Relaxed surfaces of HfZn3 (Fm-3m)

Miller indices refer to the conventional cell with roughly a = 6.3 Å. A slab's termination, or an adsorbate's site, needn't be the most stable one. Unless it was free, the lattice is the bulk crystal's, which may come from another functional.

A (111) slab (8 Hf and 24 Zn atoms), relaxed in r2SCAN with the first 14 atoms held:
32
Lattice="4.461 0 0 0 7.7268 0 0 0 29.5697" pbc="T T F"
Zn 0 0 12.053
Zn 2.231 3.863 12.053
Hf 0 2.576 12.964
Hf 2.231 6.439 12.964
Zn 2.231 1.288 13.874
Zn 0 5.151 13.874
Zn 0 0 14.785
Zn 2.231 3.863 14.785
Zn 0 2.576 15.695
Zn 2.231 6.439 15.695
Hf 2.231 1.288 16.606
Hf 0 5.151 16.606
Zn 0 0 17.517
Zn 2.231 3.863 17.517
Zn 0 2.62 7.911
Zn 2.231 1.328 8.206
Zn 2.231 6.5 8.216
Zn 0 5.215 8.331
Hf 2.231 3.92 9.305
Hf 0 0.059 9.372
Zn 0 2.65 10.363
Zn 2.231 1.227 11.114
Zn 0 5.232 11.12
Zn 2.231 6.358 18.45
Zn 0 2.636 18.455
Zn 2.231 1.214 19.207
Hf 2.231 3.804 20.198
Hf 0 7.67 20.264
Zn 2.231 6.375 21.239
Zn 0 2.535 21.364
Zn 0 5.09 21.353
Zn 2.231 1.244 21.659

A (111) slab (4 Hf and 12 Zn atoms), relaxed in r2SCAN with the first 6 atoms held:
16
Lattice="4.461 0 0 -2.2305 3.8634 0 0 0 28.6591" pbc="T T F"
Zn 0 0 12.053
Hf 0 2.576 12.964
Zn 2.231 1.288 13.874
Zn 0 0 14.785
Zn 0 2.576 15.695
Hf 2.231 1.288 16.606
Zn 0 2.576 7.806
Zn 2.231 1.288 7.922
Hf 0 0 9.156
Zn 0 2.576 10.303
Zn 2.231 1.288 11.083
Zn 0 0 17.477
Zn 0 2.576 18.386
Zn 2.231 1.288 19.483
Hf 0 0 20.195
Zn 0 2.576 21.08

A (110) slab (14 Hf and 42 Zn atoms), relaxed in r2SCAN with the first 24 atoms held:
56
Lattice="7.7268 0 0 2.5756 7.2849 0 0 0 28.3831" pbc="T T F"
Hf 0 0 11.961
Zn 5.151 0.911 11.961
Zn 2.576 1.821 11.961
Zn 7.727 2.732 11.961
Hf 5.151 3.642 11.961
Zn 2.576 4.553 11.961
Zn 7.727 5.464 11.961
Zn 5.151 6.374 11.961
Hf 3.863 0 14.192
Zn 1.288 0.911 14.192
Zn 6.439 1.821 14.192
Zn 3.863 2.732 14.192
Hf 1.288 3.642 14.192
Zn 6.439 4.553 14.192
Zn 3.863 5.464 14.192
Zn 9.015 6.374 14.192
Hf 0 0 16.422
Zn 5.151 0.911 16.422
Zn 2.576 1.821 16.422
Zn 7.727 2.732 16.422
Hf 5.151 3.642 16.422
Zn 2.576 4.553 16.422
Zn 7.727 5.464 16.422
Zn 5.151 6.374 16.422
Zn 2.246 4.355 6.651
Zn 5.447 6.619 6.651
Zn 2.556 1.845 7.515
Zn 7.711 5.49 7.515
Zn 5.314 1.066 7.588
Zn 7.526 2.63 7.588
Hf 4.8 4.139 7.82
Hf 2.902 6.824 7.847
Hf 1.766 4.021 9.241
Hf 5.923 6.961 9.241
Zn 1.194 1.302 9.812
Zn 3.931 2.393 9.805
Zn 6.736 4.376 9.805
Zn 8.677 6.593 9.812
Zn 6.428 1.836 9.888
Zn 3.872 5.451 10.062
Zn 6.43 1.834 18.321
Zn 3.874 5.449 18.495
Zn 1.626 0.692 18.571
Zn 3.566 2.909 18.578
Zn 6.371 4.892 18.578
Zn 9.108 5.983 18.571
Hf 4.38 0.324 19.142
Hf 8.537 3.264 19.142
Hf 7.401 0.461 20.536
Hf 5.503 3.146 20.563
Zn 2.777 4.655 20.795
Zn 4.988 6.219 20.795
Zn 2.592 1.795 20.868
Zn 7.746 5.44 20.868
Zn 4.855 0.665 21.732
Zn 8.057 2.929 21.732

A (331) slab (8 Hf and 24 Zn atoms), relaxed in r2SCAN with the first 12 atoms held:
32
Lattice="4.461 0 0 2.2305 9.7226 0 0 0 26.217" pbc="T T F"
Hf 4.461 7.164 11.118
Zn 2.231 5.629 11.48
Zn 4.461 4.094 11.842
Zn 2.231 2.559 12.204
Hf 4.461 1.023 12.566
Zn 4.461 9.211 12.928
Zn 2.231 7.676 13.289
Zn 4.461 6.141 13.651
Hf 2.231 4.605 14.013
Zn 4.461 3.07 14.375
Zn 2.231 1.535 14.737
Zn 0 0 15.099
Zn 2.231 1.536 7.613
Zn 4.461 2.86 7.786
Zn 4.461 8.133 8.367
Hf 4.461 0.111 8.465
Zn 4.461 5.332 8.777
Zn 2.231 6.775 8.983
Hf 2.231 3.724 9.528
Zn 4.461 2.172 10.202
Zn 2.231 0.533 10.412
Zn 2.231 8.676 10.861
Zn 2.231 6.709 15.6
Hf 4.461 8.234 15.553
Zn 4.461 5.106 16.069
Hf 4.461 2.125 16.867
Zn 2.231 0.469 17.591
Zn 2.231 8.608 17.585
Hf 2.231 5.619 17.929
Zn 4.461 7.299 18.264
Zn 2.231 2.894 18.424
Zn 4.461 4.226 18.654

A (221) slab (10 Hf and 30 Zn atoms), relaxed in r2SCAN with the first 14 atoms held:
40
Lattice="4.461 0 0 0 13.3831 0 0 0 25.5148" pbc="T T F"
Zn 0 4.461 11.18
Hf 2.231 11.153 11.18
Zn 2.231 2.974 11.706
Zn 0 9.666 11.706
Hf 0 1.487 12.232
Zn 2.231 8.179 12.232
Zn 2.231 0 12.757
Zn 0 6.692 12.757
Hf 2.231 5.205 13.283
Zn 0 11.896 13.283
Zn 0 3.718 13.809
Zn 2.231 10.409 13.809
Zn 2.231 2.231 14.335
Hf 0 8.922 14.335
Zn 2.231 1.411 7.539
Zn 0 2.795 7.634
Zn 2.231 6.563 8.346
Zn 0 5.24 8.357
Zn 2.231 11.87 8.368
Hf 0 0.169 8.461
Zn 2.231 9.118 9.042
Hf 2.231 3.659 9.13
Zn 0 10.577 9.132
Hf 0 7.583 9.951
Zn 2.231 0.809 10.24
Zn 2.231 6.003 10.745
Zn 0 12.632 10.865
Zn 2.231 7.443 14.65
Zn 0 0.689 14.77
Zn 0 5.883 15.275
Hf 2.231 12.492 15.564
Hf 0 3.032 16.384
Zn 2.231 9.498 16.383
Zn 0 10.957 16.472
Hf 2.231 6.523 17.054
Zn 0 8.205 17.146
Zn 0 0.129 17.169
Zn 2.231 1.452 17.158
Zn 2.231 3.896 17.881
Zn 0 5.28 17.976
